Relaxed structures from a DFT study of cleavage through a sheet of interstitial O in the (0001) plane of Ru (P63/mmc); 3.95 O per nm² or 1 per 4 primitive cells of the plane, neutral cell, cut between atomic planes 2.13 Å apart

They can include metastable forms, forms that only their symmetry keeps from distorting, and reference structures, such as a clean host or a free molecule. Many lattices were held, and may come from another functional. Learned potentials proposed many of the starting structures, and made any amorphous part.

A slab (1 O and 32 Ru atoms), relaxed in r2SCAN with the first 8 atoms held:
33
Lattice="5.4084 0 0 2.7042 4.6838 0 0 0 27.4" pbc="T T F"
Ru 1.353 0.78 12.641
Ru 4.057 0.78 12.641
Ru 2.705 3.122 12.641
Ru 5.409 3.122 12.641
Ru 2.705 1.561 14.771
Ru 5.409 1.561 14.771
Ru 4.057 3.903 14.771
Ru 6.761 3.903 14.771
Ru 2.705 1.561 6.331
Ru 5.409 1.563 6.337
Ru 4.059 3.902 6.337
Ru 6.759 3.902 6.337
Ru 1.354 0.781 8.377
Ru 4.056 0.781 8.377
Ru 2.705 3.121 8.377
Ru 5.409 3.122 8.383
Ru 2.705 1.561 10.519
Ru 5.409 1.559 10.512
Ru 4.055 3.904 10.512
Ru 6.763 3.904 10.512
Ru 1.347 0.777 16.885
Ru 4.063 0.777 16.885
Ru 2.705 3.129 16.885
Ru 5.409 3.122 16.898
Ru 2.705 1.561 19.004
Ru 5.409 1.575 19.026
Ru 4.069 3.896 19.026
Ru 6.749 3.896 19.026
Ru 1.464 0.844 21.14
Ru 3.947 0.844 21.14
Ru 2.705 2.994 21.14
Ru 5.409 3.122 21.094
O 0.001 0 22.217

A slab (1 O and 32 Ru atoms), relaxed in r2SCAN with the first 8 atoms held:
33
Lattice="5.4084 0 0 2.7042 4.6838 0 0 0 27.4" pbc="T T F"
Ru 1.353 0.78 12.641
Ru 4.057 0.78 12.641
Ru 2.705 3.122 12.641
Ru 5.409 3.122 12.641
Ru 2.705 1.561 14.771
Ru 5.409 1.561 14.771
Ru 4.057 3.903 14.771
Ru 6.761 3.903 14.771
Ru 2.705 1.561 6.337
Ru 5.409 1.556 6.334
Ru 4.052 3.906 6.334
Ru 6.766 3.906 6.334
Ru 1.35 0.779 8.379
Ru 4.06 0.779 8.379
Ru 2.705 3.126 8.379
Ru 5.409 3.122 8.37
Ru 2.705 1.561 10.504
Ru 5.409 1.562 10.517
Ru 4.058 3.902 10.517
Ru 6.76 3.902 10.517
Ru 1.349 0.778 16.894
Ru 4.061 0.778 16.894
Ru 2.705 3.127 16.894
Ru 5.409 3.122 16.857
Ru 2.705 1.561 18.982
Ru 5.409 1.533 19.054
Ru 4.033 3.917 19.054
Ru 6.785 3.917 19.054
Ru 5.409 3.122 21.04
Ru 1.269 0.732 21.141
Ru 4.14 0.732 21.141
Ru 2.705 3.219 21.141
O 2.705 1.561 22.263

A periodic cell of the crystal with a sheet of the guest (Ru32O), relaxed in r2SCAN:
{"group": "P-3m1", "cell": {"a": 5.408, "c": 17.203}, "sites": [["O", "1a", 0, 0, 0], ["Ru", "2d", "1/3", "2/3", 0.1932], ["Ru", "2d", "1/3", "2/3", 0.4381], ["Ru", "2d", "1/3", "2/3", 0.6856], ["Ru", "2d", "1/3", "2/3", 0.9343], ["Ru", "6i", 0.1663, 0.3325, 0.3147], ["Ru", "6i", 0.1669, 0.3338, 0.5617], ["Ru", "6i", 0.1673, 0.3347, 0.8086], ["Ru", "6i", 0.181, 0.3621, 0.0688]]}

A periodic cell of the crystal with a sheet of the guest (Ru32O), relaxed in r2SCAN:
{"group": "P3m1", "cell": {"a": 5.408, "c": 17.344}, "sites": [["O", "1b", "1/3", "2/3", 0.9784], ["Ru", "1a", 0, 0, 0.1901], ["Ru", "1a", 0, 0, 0.4397], ["Ru", "1a", 0, 0, 0.6821], ["Ru", "1a", 0, 0, 0.9378], ["Ru", "1b", "1/3", "2/3", 0.0879], ["Ru", "1b", "1/3", "2/3", 0.3156], ["Ru", "1b", "1/3", "2/3", 0.5613], ["Ru", "1b", "1/3", "2/3", 0.8061], ["Ru", "3d", 0.3298, 0.1649, 0.8052], ["Ru", "3d", 0.33, 0.165, 0.316], ["Ru", "3d", 0.3348, 0.1674, 0.5606], ["Ru", "3d", 0.3387, 0.1694, 0.0646], ["Ru", "3d", 0.5, 0.0001, 0.4379], ["Ru", "3d", 0.5003, 0.0006, 0.6837], ["Ru", "3d", 0.5072, 0.0143, 0.1947], ["Ru", "3d", 0.514, 0.0281, 0.9262]]}
